Relaxed structures from a DFT study of pyridine adsorbed on AlN(0001), with NH2 on three in four of the top Al atoms and NH3 on the rest

They can include metastable forms and reference structures, such as a clean host or a free molecule. Learned potentials proposed many of the starting structures, and made any amorphous part.

A slab (Al48C5H41N61), relaxed in r2SCAN+rVV10 with the first 57 atoms held:
155
Lattice="10.7517 0 0 -5.3759 9.3113 0 0 0 30" pbc="T T F"
H 1.787 0.009 6
H -0.886 1.552 6
H 1.786 3.095 6
H 7.163 3.113 6
H 4.49 4.656 6
H 1.787 6.216 6
H 7.163 6.199 6
H -0.885 7.759 6
H 1.787 9.303 6
N 7.169 0.002 7.022
N 4.48 1.552 7.023
N 9.854 1.552 7.022
N 1.793 3.106 7.022
N 7.169 3.103 7.022
N -0.896 4.656 7.023
N 4.478 4.656 7.022
N -3.583 6.209 7.023
N 1.793 6.206 7.022
N -0.897 7.76 7.023
N 4.48 7.759 7.023
N -3.583 9.31 7.023
Al 3.621 0.063 7.587
Al 0.896 1.552 7.617
Al 6.199 1.552 7.587
Al 3.62 3.04 7.587
Al -1.755 3.167 7.587
Al 0.823 4.656 7.587
Al 6.272 4.656 7.617
Al -1.755 6.144 7.587
Al 3.62 6.271 7.587
Al 0.896 7.76 7.617
Al 6.199 7.759 7.587
Al 3.621 9.248 7.587
N 3.584 0 9.482
N 8.96 0 9.482
N 0.896 1.552 9.482
N 6.272 1.552 9.482
N -1.792 3.104 9.482
N 3.584 3.104 9.482
N 0.896 4.656 9.482
N 6.272 4.656 9.482
N -1.792 6.208 9.482
N 3.584 6.208 9.482
N -4.48 7.759 9.482
N 0.896 7.759 9.482
Al 1.792 0 10.07
Al 7.168 0 10.07
Al -0.896 1.552 10.07
Al 4.48 1.552 10.07
Al 1.792 3.104 10.07
Al 7.168 3.104 10.07
Al -0.896 4.656 10.07
Al 4.48 4.656 10.07
Al -3.584 6.208 10.07
Al 1.792 6.208 10.07
Al -0.896 7.759 10.07
Al 4.48 7.759 10.07
N 1.79 0.005 11.948
N -0.89 1.552 11.948
N 7.165 3.11 11.948
N 7.164 6.204 11.948
N -0.89 7.757 11.948
N 1.789 9.306 11.947
N 4.478 1.553 11.957
N 1.789 3.103 11.953
N -0.894 4.657 11.957
N 4.482 4.655 11.953
N 1.792 6.211 11.953
N 4.48 7.758 11.957
Al 8.957 0.005 12.556
Al 0.897 1.553 12.583
Al 6.279 1.552 12.555
Al 3.579 3.109 12.569
Al 8.957 3.099 12.557
Al 0.901 4.658 12.57
Al 6.269 4.657 12.585
Al -1.797 6.212 12.56
Al 3.583 6.202 12.57
Al -4.474 7.761 12.559
Al 0.896 7.758 12.583
Al -1.794 9.304 12.558
N 8.958 0.006 14.432
N 6.28 1.551 14.43
N 8.956 3.099 14.433
N -1.801 6.211 14.439
N -4.472 7.765 14.438
N -1.791 9.299 14.436
N 0.899 1.554 14.463
N 3.576 3.102 14.457
N 0.897 4.665 14.457
N 6.267 4.657 14.465
N 3.59 6.204 14.458
N 0.896 7.757 14.463
Al 4.487 1.543 14.965
Al -0.906 4.654 14.975
Al 4.484 7.769 14.975
Al 1.798 0.007 15.07
Al 7.169 0.002 15.07
Al 9.854 1.551 15.071
Al 1.781 3.108 15.091
Al 7.169 3.102 15.071
Al 4.478 4.645 15.097
Al 1.8 6.217 15.091
Al 7.158 6.209 15.073
Al -0.893 7.75 15.074
N 7.112 0.001 16.932
N 1.874 0.066 16.933
N 4.522 1.453 16.893
N 9.88 1.5 16.934
N 1.649 3.132 16.937
N 7.2 3.148 16.934
N 4.526 4.546 16.939
N -0.979 4.66 16.914
N 7.075 6.24 16.938
N 1.909 6.309 16.937
N -0.871 7.65 16.94
N 4.536 7.843 16.913
H 5.367 0.922 17.179
H 3.664 0.974 17.213
H -0.07 2.06 17.233
H 6.313 3.567 17.222
H -1.858 4.19 17.201
H -0.963 5.644 17.23
H 5.379 7.338 17.232
H 1.824 8.338 17.227
H 4.57 8.842 17.192
H 1.083 0.565 17.329
H 4.574 2.39 17.294
H -0.178 4.14 17.282
H 7.06 5.301 17.324
H 3.689 7.412 17.29
H -0.04 8.084 17.328
H 7.904 0.454 17.374
H 9.092 1.964 17.371
H 7.18 2.234 17.373
H 1.86 3.995 17.417
H 2.611 5.73 17.379
H -2.853 6.654 17.362
H -1.629 8.165 17.376
H -3.558 8.462 17.366
H 2.045 2.374 17.478
H 3.771 4.182 17.502
H 5.035 5.226 17.487
H 1.083 6.33 17.52
N 3.715 2.948 19.84
H 5.556 3.873 19.816
H 1.988 1.828 19.887
C 5.048 2.917 19.919
C 3.072 1.784 19.956
C 3.713 0.564 20.134
C 5.782 1.752 20.096
H 6.864 1.79 20.132
C 5.099 0.547 20.2
H -2.241 8.962 20.202
H 0.262 8.926 20.319

A slab (Al48C5H41N61), relaxed in r2SCAN+rVV10 with the first 57 atoms held:
155
Lattice="10.7517 0 0 -5.3759 9.3113 0 0 0 30" pbc="T T F"
H 1.787 0.009 6
H -0.886 1.552 6
H 1.786 3.095 6
H 7.163 3.113 6
H 4.49 4.656 6
H 1.787 6.216 6
H 7.163 6.199 6
H -0.885 7.759 6
H 1.787 9.303 6
N 7.169 0.002 7.022
N 4.48 1.552 7.023
N 9.854 1.552 7.022
N 1.793 3.106 7.022
N 7.169 3.103 7.022
N -0.896 4.656 7.023
N 4.478 4.656 7.022
N -3.583 6.209 7.023
N 1.793 6.206 7.022
N -0.897 7.76 7.023
N 4.48 7.759 7.023
N -3.583 9.31 7.023
Al 3.621 0.063 7.587
Al 0.896 1.552 7.617
Al 6.199 1.552 7.587
Al 3.62 3.04 7.587
Al -1.755 3.167 7.587
Al 0.823 4.656 7.587
Al 6.272 4.656 7.617
Al -1.755 6.144 7.587
Al 3.62 6.271 7.587
Al 0.896 7.76 7.617
Al 6.199 7.759 7.587
Al 3.621 9.248 7.587
N 3.584 0 9.482
N 8.96 0 9.482
N 0.896 1.552 9.482
N 6.272 1.552 9.482
N -1.792 3.104 9.482
N 3.584 3.104 9.482
N 0.896 4.656 9.482
N 6.272 4.656 9.482
N -1.792 6.208 9.482
N 3.584 6.208 9.482
N -4.48 7.759 9.482
N 0.896 7.759 9.482
Al 1.792 0 10.07
Al 7.168 0 10.07
Al -0.896 1.552 10.07
Al 4.48 1.552 10.07
Al 1.792 3.104 10.07
Al 7.168 3.104 10.07
Al -0.896 4.656 10.07
Al 4.48 4.656 10.07
Al -3.584 6.208 10.07
Al 1.792 6.208 10.07
Al -0.896 7.759 10.07
Al 4.48 7.759 10.07
N 1.79 0.007 11.945
N 4.484 4.652 11.95
N 7.163 6.203 11.946
N -0.889 7.757 11.945
N -0.893 1.549 11.952
N 4.481 1.554 11.958
N 1.786 3.103 11.95
N 7.169 3.109 11.952
N -0.894 4.654 11.958
N 1.794 6.213 11.951
N 4.478 7.759 11.958
N 1.788 9.31 11.952
Al 8.954 0.003 12.568
Al 0.895 1.554 12.582
Al 6.279 1.556 12.566
Al 3.575 3.109 12.565
Al 8.96 3.097 12.568
Al 0.903 4.662 12.566
Al 6.27 4.655 12.583
Al -1.797 6.212 12.554
Al 3.585 6.199 12.566
Al -4.474 7.762 12.553
Al 0.898 7.759 12.583
Al -1.793 9.303 12.551
N 3.563 3.102 14.448
N 0.903 4.676 14.45
N -1.803 6.212 14.429
N 3.597 6.193 14.45
N -4.47 7.766 14.428
N -1.79 9.297 14.426
N 0.896 1.554 14.461
N 6.277 1.564 14.451
N -1.782 3.095 14.453
N 6.269 4.655 14.463
N 0.897 7.76 14.462
N 3.573 9.307 14.453
Al 4.473 1.546 14.959
Al -0.897 4.665 14.97
Al 4.49 7.755 14.97
Al 1.801 0.003 15.06
Al 7.155 0.006 15.09
Al 9.86 1.537 15.089
Al 1.769 3.113 15.084
Al 7.178 3.115 15.089
Al 4.481 4.631 15.089
Al 1.81 6.225 15.085
Al 7.161 6.212 15.064
Al -0.897 7.75 15.066
N 7.01 0.047 16.935
N 1.87 0.084 16.923
N 9.891 1.376 16.935
N 4.414 1.466 16.88
N 1.577 3.145 16.927
N 7.304 3.217 16.936
N 4.551 4.468 16.927
N -0.918 4.741 16.903
N 7.062 6.229 16.928
N 1.958 6.359 16.927
N -0.855 7.643 16.931
N 4.581 7.743 16.902
H 1.013 0.54 17.236
H 5.198 0.888 17.204
H 3.514 1.02 17.157
H -1.807 4.338 17.224
H 7.1 5.257 17.236
H -0.858 5.742 17.181
H 5.417 7.189 17.179
H -0.02 8.141 17.24
H 4.682 8.716 17.215
H 4.499 2.41 17.264
H -0.125 4.19 17.252
H 3.712 7.338 17.265
H 7.159 0.904 17.446
H 9.049 1.094 17.414
H 7.958 2.615 17.413
H 1.873 3.969 17.43
H 2.598 5.72 17.379
H -2.886 6.654 17.378
H -1.612 8.133 17.395
H -3.531 8.491 17.381
H -0.364 2.079 17.468
H 1.879 2.339 17.458
H 6.441 3.289 17.46
H 3.763 4.192 17.495
H 5.128 5.097 17.469
H 1.133 6.455 17.504
H 1.977 8.563 17.459
C 3.06 1.735 19.94
H 1.976 1.768 19.864
N 3.69 2.908 19.864
C 5.023 2.89 19.95
H 5.519 3.854 19.883
C 3.713 0.516 20.088
C 5.768 1.728 20.102
H -2.232 8.907 20.123
C 5.098 0.512 20.168
H 6.849 1.778 20.161
H 0.268 8.893 20.267

A slab (Al48C5H41N61), relaxed in r2SCAN+rVV10 with the first 57 atoms held:
155
Lattice="10.7517 0 0 -5.3759 9.3113 0 0 0 30" pbc="T T F"
H 1.787 0.009 6
H -0.886 1.552 6
H 1.786 3.095 6
H 7.163 3.113 6
H 4.49 4.656 6
H 1.787 6.216 6
H 7.163 6.199 6
H -0.885 7.759 6
H 1.787 9.303 6
N 7.169 0.002 7.022
N 4.48 1.552 7.023
N 9.854 1.552 7.022
N 1.793 3.106 7.022
N 7.169 3.103 7.022
N -0.896 4.656 7.023
N 4.478 4.656 7.022
N -3.583 6.209 7.023
N 1.793 6.206 7.022
N -0.897 7.76 7.023
N 4.48 7.759 7.023
N -3.583 9.31 7.023
Al 3.621 0.063 7.587
Al 0.896 1.552 7.617
Al 6.199 1.552 7.587
Al 3.62 3.04 7.587
Al -1.755 3.167 7.587
Al 0.823 4.656 7.587
Al 6.272 4.656 7.617
Al -1.755 6.144 7.587
Al 3.62 6.271 7.587
Al 0.896 7.76 7.617
Al 6.199 7.759 7.587
Al 3.621 9.248 7.587
N 3.584 0 9.482
N 8.96 0 9.482
N 0.896 1.552 9.482
N 6.272 1.552 9.482
N -1.792 3.104 9.482
N 3.584 3.104 9.482
N 0.896 4.656 9.482
N 6.272 4.656 9.482
N -1.792 6.208 9.482
N 3.584 6.208 9.482
N -4.48 7.759 9.482
N 0.896 7.759 9.482
Al 1.792 0 10.07
Al 7.168 0 10.07
Al -0.896 1.552 10.07
Al 4.48 1.552 10.07
Al 1.792 3.104 10.07
Al 7.168 3.104 10.07
Al -0.896 4.656 10.07
Al 4.48 4.656 10.07
Al -3.584 6.208 10.07
Al 1.792 6.208 10.07
Al -0.896 7.759 10.07
Al 4.48 7.759 10.07
N 1.791 0.006 11.945
N 4.484 4.653 11.95
N 1.794 6.214 11.95
N 7.163 6.203 11.946
N -0.889 7.757 11.946
N -0.894 1.549 11.951
N 4.481 1.553 11.957
N 1.786 3.103 11.95
N 7.169 3.108 11.953
N -0.895 4.655 11.957
N 4.478 7.759 11.959
N 1.788 9.31 11.953
Al 8.953 0.003 12.57
Al 0.894 1.552 12.579
Al 6.278 1.556 12.567
Al 3.577 3.107 12.562
Al 8.961 3.097 12.568
Al 0.903 4.664 12.563
Al 6.271 4.655 12.583
Al -1.798 6.212 12.554
Al 3.585 6.199 12.567
Al -4.474 7.762 12.554
Al 0.898 7.759 12.585
Al -1.793 9.304 12.553
N 3.566 3.1 14.444
N 0.902 4.678 14.445
N -1.803 6.213 14.43
N -4.47 7.767 14.43
N -1.79 9.299 14.428
N 0.893 1.549 14.455
N 6.274 1.564 14.453
N -1.781 3.096 14.454
N 6.271 4.655 14.462
N 3.598 6.193 14.452
N 0.898 7.758 14.465
N 3.572 9.308 14.456
Al 4.472 1.547 14.967
Al -0.896 4.666 14.969
Al 4.489 7.757 14.972
Al 1.8 0.005 15.064
Al 7.153 0.005 15.091
Al 9.86 1.539 15.093
Al 1.767 3.11 15.065
Al 7.179 3.114 15.086
Al 4.485 4.631 15.086
Al 1.813 6.222 15.093
Al 7.16 6.213 15.065
Al -0.897 7.751 15.065
N 1.871 0.095 16.928
N 6.998 0.067 16.937
N 9.89 1.388 16.941
N 4.406 1.495 16.9
N 1.566 3.166 16.893
N 7.294 3.223 16.932
N 4.541 4.447 16.93
N -0.934 4.75 16.902
N 7.051 6.236 16.928
N 1.92 6.373 16.934
N -0.862 7.658 16.931
N 4.577 7.743 16.905
H 1.026 0.57 17.242
H 5.199 0.93 17.226
H 3.507 1.044 17.175
H 4.482 2.461 17.243
H -1.83 4.354 17.212
H 7.077 5.268 17.245
H -0.868 5.75 17.183
H 5.414 7.187 17.181
H -0.045 8.188 17.236
H 4.681 8.716 17.221
H -0.151 4.192 17.261
H 3.709 7.341 17.27
H 7.174 0.938 17.414
H 9.054 1.106 17.431
H 7.954 2.637 17.422
H 1.796 4.032 17.359
H 3.67 4.294 17.419
H -2.905 6.663 17.389
H -1.637 8.133 17.38
H -3.549 8.504 17.389
H -0.355 2.087 17.469
H 1.875 2.4 17.477
H 6.434 3.312 17.458
H 5.083 5.106 17.473
H 2.503 5.78 17.507
H 1.074 6.572 17.453
H 1.979 8.599 17.474
H 4.125 3.186 19.82
N 2.496 4.442 19.844
C 3.046 3.229 19.946
H 0.743 5.519 19.901
C 1.172 4.524 19.993
H 2.817 1.109 20.221
C 2.317 2.069 20.174
C 0.355 3.427 20.235
C 0.94 2.171 20.318
H -0.714 3.558 20.344
H 0.335 1.287 20.483

A slab (Al48C5H41N61), relaxed in r2SCAN+rVV10 with the first 57 atoms held:
155
Lattice="10.7517 0 0 -5.3759 9.3113 0 0 0 30" pbc="T T F"
H 1.787 0.009 6
H -0.886 1.552 6
H 1.786 3.095 6
H 7.163 3.113 6
H 4.49 4.656 6
H 1.787 6.216 6
H 7.163 6.199 6
H -0.885 7.759 6
H 1.787 9.303 6
N 7.169 0.002 7.022
N 4.48 1.552 7.023
N 9.854 1.552 7.022
N 1.793 3.106 7.022
N 7.169 3.103 7.022
N -0.896 4.656 7.023
N 4.478 4.656 7.022
N -3.583 6.209 7.023
N 1.793 6.206 7.022
N -0.897 7.76 7.023
N 4.48 7.759 7.023
N -3.583 9.31 7.023
Al 3.621 0.063 7.587
Al 0.896 1.552 7.617
Al 6.199 1.552 7.587
Al 3.62 3.04 7.587
Al -1.755 3.167 7.587
Al 0.823 4.656 7.587
Al 6.272 4.656 7.617
Al -1.755 6.144 7.587
Al 3.62 6.271 7.587
Al 0.896 7.76 7.617
Al 6.199 7.759 7.587
Al 3.621 9.248 7.587
N 3.584 0 9.482
N 8.96 0 9.482
N 0.896 1.552 9.482
N 6.272 1.552 9.482
N -1.792 3.104 9.482
N 3.584 3.104 9.482
N 0.896 4.656 9.482
N 6.272 4.656 9.482
N -1.792 6.208 9.482
N 3.584 6.208 9.482
N -4.48 7.759 9.482
N 0.896 7.759 9.482
Al 1.792 0 10.07
Al 7.168 0 10.07
Al -0.896 1.552 10.07
Al 4.48 1.552 10.07
Al 1.792 3.104 10.07
Al 7.168 3.104 10.07
Al -0.896 4.656 10.07
Al 4.48 4.656 10.07
Al -3.584 6.208 10.07
Al 1.792 6.208 10.07
Al -0.896 7.759 10.07
Al 4.48 7.759 10.07
N 1.792 0.005 11.948
N -0.89 1.552 11.947
N 7.164 3.109 11.948
N 7.164 6.204 11.949
N -0.891 7.758 11.949
N 1.789 9.307 11.948
N 4.479 1.552 11.957
N 1.79 3.102 11.954
N -0.895 4.657 11.956
N 4.483 4.655 11.953
N 1.793 6.212 11.953
N 4.481 7.758 11.957
Al 8.957 0.005 12.556
Al 0.897 1.551 12.58
Al 6.277 1.552 12.558
Al 3.582 3.107 12.569
Al 8.957 3.099 12.557
Al 0.9 4.66 12.566
Al 6.27 4.657 12.585
Al -1.797 6.212 12.56
Al 3.584 6.202 12.57
Al -4.473 7.761 12.56
Al 0.896 7.759 12.582
Al -1.793 9.305 12.562
N 8.958 0.006 14.433
N 6.278 1.552 14.435
N 8.956 3.098 14.434
N -1.802 6.211 14.439
N -4.471 7.766 14.439
N -1.789 9.301 14.443
N 0.898 1.551 14.459
N 3.58 3.1 14.456
N 0.895 4.667 14.452
N 6.267 4.657 14.466
N 3.591 6.203 14.457
N 0.895 7.757 14.462
Al 4.487 1.546 14.984
Al -0.906 4.654 14.973
Al 4.485 7.77 14.974
Al 1.799 0.008 15.074
Al 7.168 0.002 15.071
Al 9.855 1.551 15.073
Al 1.781 3.108 15.074
Al 7.169 3.103 15.074
Al 4.48 4.644 15.098
Al 1.8 6.217 15.085
Al 7.158 6.209 15.074
Al -0.892 7.749 15.075
N 1.875 0.067 16.939
N 4.522 1.447 16.924
N 9.881 1.496 16.936
N 1.646 3.136 16.908
N 7.202 3.151 16.936
N 4.512 4.533 16.941
N -0.989 4.66 16.911
N 7.064 6.243 16.938
N 1.913 6.309 16.933
N -0.87 7.638 16.94
N 4.534 7.839 16.913
N 1.732 9.309 16.932
H 5.369 0.91 17.196
H 3.662 0.965 17.234
H -0.07 2.058 17.233
H 6.318 3.567 17.233
H -1.872 4.192 17.193
H -0.97 5.646 17.226
H 5.376 7.328 17.228
H 1.822 8.336 17.228
H 4.57 8.837 17.194
H 1.09 0.573 17.336
H 4.576 2.377 17.34
H -0.194 4.138 17.287
H 7.038 5.307 17.329
H 3.683 7.41 17.285
H -0.04 8.071 17.332
H 7.894 0.455 17.38
H 9.093 1.959 17.376
H 7.194 2.241 17.382
H 1.81 4.01 17.386
H 2.613 5.713 17.355
H -2.868 6.655 17.371
H -1.63 8.147 17.377
H -3.571 8.461 17.368
H 2.029 2.392 17.472
H 3.74 4.145 17.463
H 5.002 5.2 17.522
H 1.085 6.309 17.513
H 2.447 1.182 20.035
N 2.886 3.193 19.999
C 2.382 4.428 20.033
H 3.103 5.24 19.973
C 2.019 2.18 20.074
C 1.023 4.704 20.131
H 0.675 5.731 20.145
H -0.011 1.487 20.213
C 0.643 2.349 20.175
C 0.134 3.639 20.203
H -0.934 3.812 20.271

A slab (Al48C5H41N61), relaxed in r2SCAN+rVV10 with the first 57 atoms held:
155
Lattice="10.7517 0 0 -5.3759 9.3113 0 0 0 30" pbc="T T F"
H 1.787 0.009 6
H -0.886 1.552 6
H 1.786 3.095 6
H 7.163 3.113 6
H 4.49 4.656 6
H 1.787 6.216 6
H 7.163 6.199 6
H -0.885 7.759 6
H 1.787 9.303 6
N 7.169 0.002 7.022
N 4.48 1.552 7.023
N 9.854 1.552 7.022
N 1.793 3.106 7.022
N 7.169 3.103 7.022
N -0.896 4.656 7.023
N 4.478 4.656 7.022
N -3.583 6.209 7.023
N 1.793 6.206 7.022
N -0.897 7.76 7.023
N 4.48 7.759 7.023
N -3.583 9.31 7.023
Al 3.621 0.063 7.587
Al 0.896 1.552 7.617
Al 6.199 1.552 7.587
Al 3.62 3.04 7.587
Al -1.755 3.167 7.587
Al 0.823 4.656 7.587
Al 6.272 4.656 7.617
Al -1.755 6.144 7.587
Al 3.62 6.271 7.587
Al 0.896 7.76 7.617
Al 6.199 7.759 7.587
Al 3.621 9.248 7.587
N 3.584 0 9.482
N 8.96 0 9.482
N 0.896 1.552 9.482
N 6.272 1.552 9.482
N -1.792 3.104 9.482
N 3.584 3.104 9.482
N 0.896 4.656 9.482
N 6.272 4.656 9.482
N -1.792 6.208 9.482
N 3.584 6.208 9.482
N -4.48 7.759 9.482
N 0.896 7.759 9.482
Al 1.792 0 10.07
Al 7.168 0 10.07
Al -0.896 1.552 10.07
Al 4.48 1.552 10.07
Al 1.792 3.104 10.07
Al 7.168 3.104 10.07
Al -0.896 4.656 10.07
Al 4.48 4.656 10.07
Al -3.584 6.208 10.07
Al 1.792 6.208 10.07
Al -0.896 7.759 10.07
Al 4.48 7.759 10.07
N 1.791 0.006 11.945
N 1.786 3.103 11.95
N 4.484 4.653 11.95
N 1.795 6.214 11.95
N 7.163 6.203 11.946
N -0.889 7.757 11.946
N -0.894 1.549 11.951
N 4.481 1.553 11.957
N 7.169 3.108 11.953
N -0.895 4.655 11.957
N 4.478 7.759 11.959
N 1.788 9.31 11.953
Al 8.953 0.003 12.57
Al 0.894 1.551 12.578
Al 6.278 1.556 12.568
Al 3.577 3.107 12.562
Al 8.961 3.097 12.568
Al 0.903 4.664 12.562
Al 6.271 4.654 12.583
Al -1.797 6.212 12.553
Al 3.585 6.199 12.567
Al -4.474 7.762 12.554
Al 0.898 7.759 12.585
Al -1.792 9.304 12.553
N 3.566 3.1 14.444
N 0.903 4.679 14.443
N -1.803 6.213 14.429
N -4.471 7.767 14.43
N -1.79 9.3 14.428
N 0.894 1.549 14.454
N 6.274 1.565 14.454
N -1.781 3.096 14.454
N 6.271 4.655 14.463
N 3.598 6.192 14.452
N 0.898 7.758 14.465
N 3.572 9.308 14.456
Al 4.472 1.547 14.968
Al -0.896 4.667 14.967
Al 4.489 7.756 14.973
Al 1.8 0.005 15.064
Al 7.153 0.005 15.092
Al 9.861 1.538 15.092
Al 1.767 3.109 15.063
Al 7.18 3.114 15.089
Al 4.484 4.63 15.087
Al 1.813 6.222 15.091
Al 7.161 6.213 15.065
Al -0.897 7.751 15.064
N 1.871 0.095 16.928
N 6.997 0.067 16.937
N 9.89 1.385 16.939
N 4.405 1.497 16.901
N 1.565 3.167 16.891
N 7.298 3.224 16.936
N 4.543 4.447 16.931
N -0.932 4.751 16.899
N 7.054 6.237 16.928
N 1.918 6.375 16.932
N -0.862 7.661 16.93
N 4.576 7.742 16.905
H 1.025 0.57 17.242
H 5.198 0.932 17.228
H 3.506 1.046 17.176
H 4.481 2.462 17.243
H -1.828 4.354 17.211
H 7.082 5.268 17.245
H -0.866 5.75 17.18
H 5.414 7.187 17.181
H -0.046 8.191 17.234
H 4.679 8.715 17.221
H -0.148 4.194 17.256
H 3.709 7.338 17.27
H 7.173 0.939 17.413
H 9.054 1.104 17.429
H 7.957 2.636 17.425
H 1.801 4.032 17.354
H 3.673 4.304 17.426
H 1.072 6.58 17.448
H -2.903 6.665 17.387
H -1.637 8.136 17.378
H -3.55 8.505 17.39
H -0.356 2.085 17.468
H 1.874 2.402 17.475
H 6.438 3.312 17.463
H 5.093 5.104 17.47
H 2.496 5.784 17.511
H 1.98 8.6 17.475
N 2.406 4.483 19.831
H 0.66 5.574 19.824
H 4.025 3.215 19.866
C 1.08 4.579 19.948
C 2.945 3.27 19.97
C 2.202 2.121 20.212
C 0.249 3.493 20.195
H 2.694 1.159 20.294
C 0.823 2.236 20.323
H -0.823 3.634 20.271
H 0.208 1.361 20.498

A slab (Al48C5H41N61), relaxed in r2SCAN+rVV10 with the first 57 atoms held:
155
Lattice="10.7517 0 0 -5.3759 9.3113 0 0 0 30" pbc="T T F"
H 1.787 0.009 6
H -0.886 1.552 6
H 1.786 3.095 6
H 7.163 3.113 6
H 4.49 4.656 6
H 1.787 6.216 6
H 7.163 6.199 6
H -0.885 7.759 6
H 1.787 9.303 6
N 7.169 0.002 7.022
N 4.48 1.552 7.023
N 9.854 1.552 7.022
N 1.793 3.106 7.022
N 7.169 3.103 7.022
N -0.896 4.656 7.023
N 4.478 4.656 7.022
N -3.583 6.209 7.023
N 1.793 6.206 7.022
N -0.897 7.76 7.023
N 4.48 7.759 7.023
N -3.583 9.31 7.023
Al 3.621 0.063 7.587
Al 0.896 1.552 7.617
Al 6.199 1.552 7.587
Al 3.62 3.04 7.587
Al -1.755 3.167 7.587
Al 0.823 4.656 7.587
Al 6.272 4.656 7.617
Al -1.755 6.144 7.587
Al 3.62 6.271 7.587
Al 0.896 7.76 7.617
Al 6.199 7.759 7.587
Al 3.621 9.248 7.587
N 3.584 0 9.482
N 8.96 0 9.482
N 0.896 1.552 9.482
N 6.272 1.552 9.482
N -1.792 3.104 9.482
N 3.584 3.104 9.482
N 0.896 4.656 9.482
N 6.272 4.656 9.482
N -1.792 6.208 9.482
N 3.584 6.208 9.482
N -4.48 7.759 9.482
N 0.896 7.759 9.482
Al 1.792 0 10.07
Al 7.168 0 10.07
Al -0.896 1.552 10.07
Al 4.48 1.552 10.07
Al 1.792 3.104 10.07
Al 7.168 3.104 10.07
Al -0.896 4.656 10.07
Al 4.48 4.656 10.07
Al -3.584 6.208 10.07
Al 1.792 6.208 10.07
Al -0.896 7.759 10.07
Al 4.48 7.759 10.07
N 1.792 0.006 11.949
N -0.89 1.552 11.948
N 7.165 3.108 11.947
N 7.164 6.204 11.947
N -0.891 7.758 11.949
N 1.789 9.306 11.948
N 4.479 1.552 11.957
N 1.789 3.102 11.953
N -0.895 4.657 11.957
N 4.482 4.654 11.954
N 1.791 6.211 11.952
N 4.481 7.758 11.955
Al 8.957 0.005 12.555
Al 0.897 1.553 12.583
Al 6.277 1.552 12.558
Al 3.579 3.105 12.569
Al 8.957 3.099 12.557
Al 0.901 4.658 12.569
Al 6.272 4.656 12.581
Al -1.797 6.212 12.56
Al 3.583 6.204 12.566
Al -4.473 7.762 12.559
Al 0.896 7.758 12.583
Al -1.792 9.305 12.563
N 8.957 0.006 14.431
N 6.278 1.552 14.435
N 8.955 3.098 14.433
N -1.803 6.211 14.439
N -4.471 7.767 14.439
N -1.788 9.301 14.443
N 0.898 1.553 14.463
N 3.576 3.098 14.457
N 0.896 4.664 14.458
N 6.271 4.658 14.459
N 3.589 6.207 14.451
N 0.896 7.755 14.463
Al 4.488 1.545 14.986
Al -0.908 4.653 14.974
Al 4.484 7.77 14.973
Al 1.799 0.007 15.075
Al 7.169 0.002 15.07
Al 9.853 1.55 15.071
Al 1.78 3.106 15.088
Al 7.169 3.103 15.074
Al 4.481 4.646 15.075
Al 1.801 6.215 15.089
Al 7.157 6.209 15.073
Al -0.892 7.749 15.075
N 1.874 0.073 16.939
N 4.529 1.446 16.923
N 9.882 1.493 16.932
N 1.644 3.136 16.937
N 7.196 3.161 16.936
N 4.517 4.533 16.908
N -0.99 4.659 16.912
N 7.063 6.244 16.938
N 1.909 6.303 16.937
N -0.867 7.635 16.938
N 4.536 7.838 16.912
N 1.73 9.303 16.928
H 5.371 0.902 17.197
H 3.668 0.968 17.238
H -0.074 2.058 17.233
H 6.305 3.573 17.221
H -1.875 4.195 17.193
H -0.966 5.645 17.225
H 5.382 7.331 17.226
H 1.827 8.331 17.225
H 4.569 8.838 17.191
H 1.073 0.559 17.328
H 4.597 2.371 17.346
H -0.195 4.133 17.282
H 7.027 5.306 17.326
H 3.689 7.407 17.288
H -0.041 8.078 17.328
H 7.874 0.461 17.392
H 9.091 1.942 17.38
H 7.193 2.26 17.4
H 1.834 4.012 17.403
H 3.726 4.162 17.411
H 2.613 5.732 17.386
H -2.863 6.645 17.37
H -1.63 8.134 17.384
H -3.55 8.469 17.372
H 2.033 2.384 17.49
H 4.982 5.216 17.488
H 1.083 6.334 17.518
H 2.839 2.432 20.003
N 4.751 3.194 20.008
C 3.426 3.346 20.046
H 6.569 4.156 20.011
C 5.493 4.301 20.06
C 2.794 4.582 20.13
H 1.711 4.641 20.152
C 4.96 5.583 20.151
C 3.58 5.726 20.184
H 5.617 6.444 20.181
H 3.124 6.708 20.246
